Relaxed crystal structures

La28Pd11Ge (Cm), relaxed in r2SCAN:
{"group": "Cm", "cell": {"a": 18.212, "b": 10.326, "c": 13.165, "beta": 90.31}, "sites": [["La", "2a", 0, 0, 0], ["La", "2a", 0.0007, 0, 0.4893], ["La", "2a", 0.1262, 0, 0.7391], ["La", "2a", 0.1267, 0, 0.2429], ["La", "2a", 0.2042, 0, 0.99], ["La", "2a", 0.2075, 0, 0.4933], ["La", "2a", 0.3268, 0, 0.2405], ["La", "2a", 0.3329, 0, 0.7457], ["La", "2a", 0.5391, 0, 0.6429], ["La", "2a", 0.5472, 0, 0.1389], ["La", "2a", 0.7925, 0, 0.8946], ["La", "2a", 0.7963, 0, 0.3929], ["La", "4b", 0.1042, 0.3106, 0.8923], ["La", "4b", 0.1079, 0.3093, 0.3945], ["La", "4b", 0.228, 0.3131, 0.6464], ["La", "4b", 0.2325, 0.3106, 0.1425], ["La", "4b", 0.3926, 0.1895, 0.4967], ["La", "4b", 0.3994, 0.1946, 0.9908], ["La", "4b", 0.4356, 0.3094, 0.7416], ["La", "4b", 0.4387, 0.2976, 0.247], ["Pd", "2a", 0.4787, 0, 0.867], ["Pd", "2a", 0.8547, 0, 0.6177], ["Pd", "2a", 0.8572, 0, 0.1209], ["Pd", "4b", 0.0714, 0.219, 0.6164], ["Pd", "4b", 0.073, 0.2182, 0.1161], ["Pd", "4b", 0.2611, 0.2171, 0.3655], ["Pd", "4b", 0.261, 0.2184, 0.8691], ["Ge", "2a", 0.4778, 0, 0.3563]]}

La28CoPd11 (Cm), relaxed in r2SCAN:
{"group": "Cm", "cell": {"a": 17.861, "b": 10.33, "c": 13.25, "beta": 90.17}, "sites": [["La", "2a", 0, 0, 0], ["La", "2a", 0.0001, 0, 0.4986], ["La", "2a", 0.2071, 0, 0.3901], ["La", "2a", 0.2089, 0, 0.8924], ["La", "2a", 0.3386, 0, 0.1477], ["La", "2a", 0.3397, 0, 0.6462], ["La", "2a", 0.4084, 0, 0.4027], ["La", "2a", 0.4125, 0, 0.8965], ["La", "2a", 0.5408, 0, 0.1409], ["La", "2a", 0.5476, 0, 0.6348], ["La", "2a", 0.7472, 0, 0.7438], ["La", "2a", 0.751, 0, 0.2506], ["La", "4b", 0.1057, 0.3067, 0.896], ["La", "4b", 0.1118, 0.3162, 0.4038], ["La", "4b", 0.1424, 0.1975, 0.1495], ["La", "4b", 0.1439, 0.1925, 0.6496], ["La", "4b", 0.3051, 0.3219, 0.4997], ["La", "4b", 0.3123, 0.3125, 0.998], ["La", "4b", 0.4364, 0.3135, 0.7469], ["La", "4b", 0.4388, 0.3095, 0.2525], ["Co", "2a", 0.6906, 0, 0.5037], ["Pd", "2a", 0.0622, 0, 0.2694], ["Pd", "2a", 0.0627, 0, 0.7728], ["Pd", "2a", 0.6858, 0, 0.0212], ["Pd", "4b", 0.2808, 0.2176, 0.2693], ["Pd", "4b", 0.2815, 0.2158, 0.7721], ["Pd", "4b", 0.4685, 0.2188, 0.5228], ["Pd", "4b", 0.4692, 0.2173, 0.021]]}

La28IrPd11 (Cm), relaxed in r2SCAN:
{"group": "Cm", "cell": {"a": 17.877, "b": 10.371, "c": 13.259, "beta": 90.11}, "sites": [["La", "2a", 0, 0, 0], ["La", "2a", 0.0008, 0, 0.4996], ["La", "2a", 0.129, 0, 0.2435], ["La", "2a", 0.1316, 0, 0.7434], ["La", "2a", 0.2002, 0, 0.9913], ["La", "2a", 0.2034, 0, 0.4932], ["La", "2a", 0.3323, 0, 0.25], ["La", "2a", 0.3369, 0, 0.7539], ["La", "2a", 0.5392, 0, 0.6477], ["La", "2a", 0.5409, 0, 0.14], ["La", "2a", 0.7922, 0, 0.3921], ["La", "2a", 0.7933, 0, 0.8919], ["La", "4b", 0.101, 0.3177, 0.8909], ["La", "4b", 0.1042, 0.313, 0.393], ["La", "4b", 0.2295, 0.311, 0.1409], ["La", "4b", 0.2297, 0.3124, 0.6431], ["La", "4b", 0.3984, 0.1952, 0.4915], ["La", "4b", 0.3996, 0.1903, 0.9894], ["La", "4b", 0.4349, 0.3054, 0.2416], ["La", "4b", 0.4364, 0.3043, 0.7408], ["Ir", "2a", 0.4793, 0, 0.8725], ["Pd", "2a", 0.4777, 0, 0.3681], ["Pd", "2a", 0.8546, 0, 0.1198], ["Pd", "2a", 0.8555, 0, 0.6196], ["Pd", "4b", 0.072, 0.2177, 0.1208], ["Pd", "4b", 0.0739, 0.2166, 0.6194], ["Pd", "4b", 0.2602, 0.2175, 0.869], ["Pd", "4b", 0.2606, 0.2175, 0.3699]]}

La28FePd11 (Cm), relaxed in r2SCAN:
{"group": "Cm", "cell": {"a": 18.02, "b": 10.329, "c": 13.216, "beta": 90.48}, "sites": [["La", "2a", 0, 0, 0], ["La", "2a", 0.001, 0, 0.5024], ["La", "2a", 0.071, 0, 0.7485], ["La", "2a", 0.0763, 0, 0.2537], ["La", "2a", 0.2032, 0, 0.0087], ["La", "2a", 0.2048, 0, 0.5114], ["La", "2a", 0.4122, 0, 0.8995], ["La", "2a", 0.4158, 0, 0.4052], ["La", "2a", 0.6636, 0, 0.1513], ["La", "2a", 0.6651, 0, 0.6515], ["La", "2a", 0.8692, 0, 0.7594], ["La", "2a", 0.8714, 0, 0.259], ["La", "4b", 0.1003, 0.3101, 0.8998], ["La", "4b", 0.1023, 0.3113, 0.4028], ["La", "4b", 0.2695, 0.1882, 0.7475], ["La", "4b", 0.2696, 0.1942, 0.2516], ["La", "4b", 0.3048, 0.3049, 0.0003], ["La", "4b", 0.3085, 0.3026, 0.5025], ["La", "4b", 0.4721, 0.1805, 0.6502], ["La", "4b", 0.4754, 0.188, 0.1517], ["Fe", "2a", 0.3519, 0, 0.6239], ["Pd", "2a", 0.3492, 0, 0.1283], ["Pd", "2a", 0.7245, 0, 0.8791], ["Pd", "2a", 0.727, 0, 0.38], ["Pd", "4b", 0.1282, 0.2192, 0.6282], ["Pd", "4b", 0.1321, 0.2177, 0.1289], ["Pd", "4b", 0.4422, 0.2818, 0.88], ["Pd", "4b", 0.4447, 0.2839, 0.3762]]}

La28Pd11Pt (Cm), relaxed in r2SCAN:
{"group": "Cm", "cell": {"a": 17.934, "b": 10.374, "c": 13.256, "beta": 90.02}, "sites": [["La", "2a", 0, 0, 0], ["La", "2a", 0.0001, 0, 0.4986], ["La", "2a", 0.1303, 0, 0.2568], ["La", "2a", 0.1305, 0, 0.7573], ["La", "2a", 0.2029, 0, 0.5072], ["La", "2a", 0.2043, 0, 0.0064], ["La", "2a", 0.3329, 0, 0.2497], ["La", "2a", 0.3341, 0, 0.7483], ["La", "2a", 0.5398, 0, 0.8533], ["La", "2a", 0.541, 0, 0.3572], ["La", "2a", 0.7918, 0, 0.1061], ["La", "2a", 0.7925, 0, 0.6066], ["La", "4b", 0.1029, 0.3129, 0.6067], ["La", "4b", 0.1037, 0.3121, 0.1056], ["La", "4b", 0.2292, 0.3118, 0.3567], ["La", "4b", 0.2291, 0.3122, 0.8561], ["La", "4b", 0.3976, 0.1934, 0.0068], ["La", "4b", 0.3986, 0.1939, 0.5082], ["La", "4b", 0.4346, 0.3043, 0.2571], ["La", "4b", 0.4352, 0.3047, 0.7585], ["Pd", "2a", 0.4779, 0, 0.1305], ["Pd", "2a", 0.8547, 0, 0.3788], ["Pd", "2a", 0.8548, 0, 0.8798], ["Pd", "4b", 0.0722, 0.2179, 0.3784], ["Pd", "4b", 0.073, 0.217, 0.8798], ["Pd", "4b", 0.2606, 0.2177, 0.1297], ["Pd", "4b", 0.2606, 0.218, 0.6293], ["Pt", "2a", 0.4785, 0, 0.6295]]}

La28Pd11Ga (Cm), relaxed in r2SCAN:
{"group": "Cm", "cell": {"a": 18.195, "b": 10.323, "c": 13.191, "beta": 90.28}, "sites": [["La", "2a", 0, 0, 0], ["La", "2a", 0.0001, 0, 0.5026], ["La", "2a", 0.0772, 0, 0.2507], ["La", "2a", 0.0801, 0, 0.7532], ["La", "2a", 0.1992, 0, 0.503], ["La", "2a", 0.206, 0, 0.008], ["La", "2a", 0.4125, 0, 0.9026], ["La", "2a", 0.4216, 0, 0.3984], ["La", "2a", 0.6655, 0, 0.1551], ["La", "2a", 0.6685, 0, 0.6536], ["La", "2a", 0.8726, 0, 0.2602], ["La", "2a", 0.8734, 0, 0.7543], ["La", "4b", 0.1012, 0.3126, 0.9063], ["La", "4b", 0.1054, 0.3105, 0.4031], ["La", "4b", 0.2671, 0.1925, 0.7563], ["La", "4b", 0.2724, 0.1943, 0.2521], ["La", "4b", 0.3081, 0.3077, 0.0026], ["La", "4b", 0.311, 0.2985, 0.5064], ["La", "4b", 0.4773, 0.1891, 0.1527], ["La", "4b", 0.4807, 0.1904, 0.6547], ["Pd", "2a", 0.3515, 0, 0.1278], ["Pd", "2a", 0.7275, 0, 0.8798], ["Pd", "2a", 0.7299, 0, 0.382], ["Pd", "4b", 0.1343, 0.2182, 0.1299], ["Pd", "4b", 0.1337, 0.2178, 0.6275], ["Pd", "4b", 0.4448, 0.2815, 0.8783], ["Pd", "4b", 0.4458, 0.2825, 0.3763], ["Ga", "2a", 0.3505, 0, 0.6164]]}

La28Pd11As (Cm), relaxed in r2SCAN:
{"group": "Cm", "cell": {"a": 18.176, "b": 10.335, "c": 13.186, "beta": 90.24}, "sites": [["La", "2a", 0, 0, 0], ["La", "2a", 0.0005, 0, 0.5065], ["La", "2a", 0.0762, 0, 0.2538], ["La", "2a", 0.0832, 0, 0.7562], ["La", "2a", 0.2002, 0, 0.4985], ["La", "2a", 0.2064, 0, 0.0121], ["La", "2a", 0.4134, 0, 0.91], ["La", "2a", 0.4196, 0, 0.4], ["La", "2a", 0.6661, 0, 0.1563], ["La", "2a", 0.6696, 0, 0.6558], ["La", "2a", 0.8731, 0, 0.2642], ["La", "2a", 0.8745, 0, 0.7506], ["La", "4b", 0.1019, 0.3126, 0.9091], ["La", "4b", 0.1059, 0.3112, 0.4054], ["La", "4b", 0.2656, 0.1874, 0.7578], ["La", "4b", 0.2733, 0.1964, 0.2537], ["La", "4b", 0.309, 0.309, 0.0014], ["La", "4b", 0.3121, 0.298, 0.5102], ["La", "4b", 0.4779, 0.1908, 0.155], ["La", "4b", 0.4822, 0.1906, 0.6574], ["Pd", "2a", 0.3533, 0, 0.1315], ["Pd", "2a", 0.7282, 0, 0.8787], ["Pd", "2a", 0.7308, 0, 0.3836], ["Pd", "4b", 0.1344, 0.2189, 0.1331], ["Pd", "4b", 0.1355, 0.2164, 0.627], ["Pd", "4b", 0.4451, 0.2801, 0.8775], ["Pd", "4b", 0.4464, 0.2811, 0.3806], ["As", "2a", 0.3512, 0, 0.6153]]}
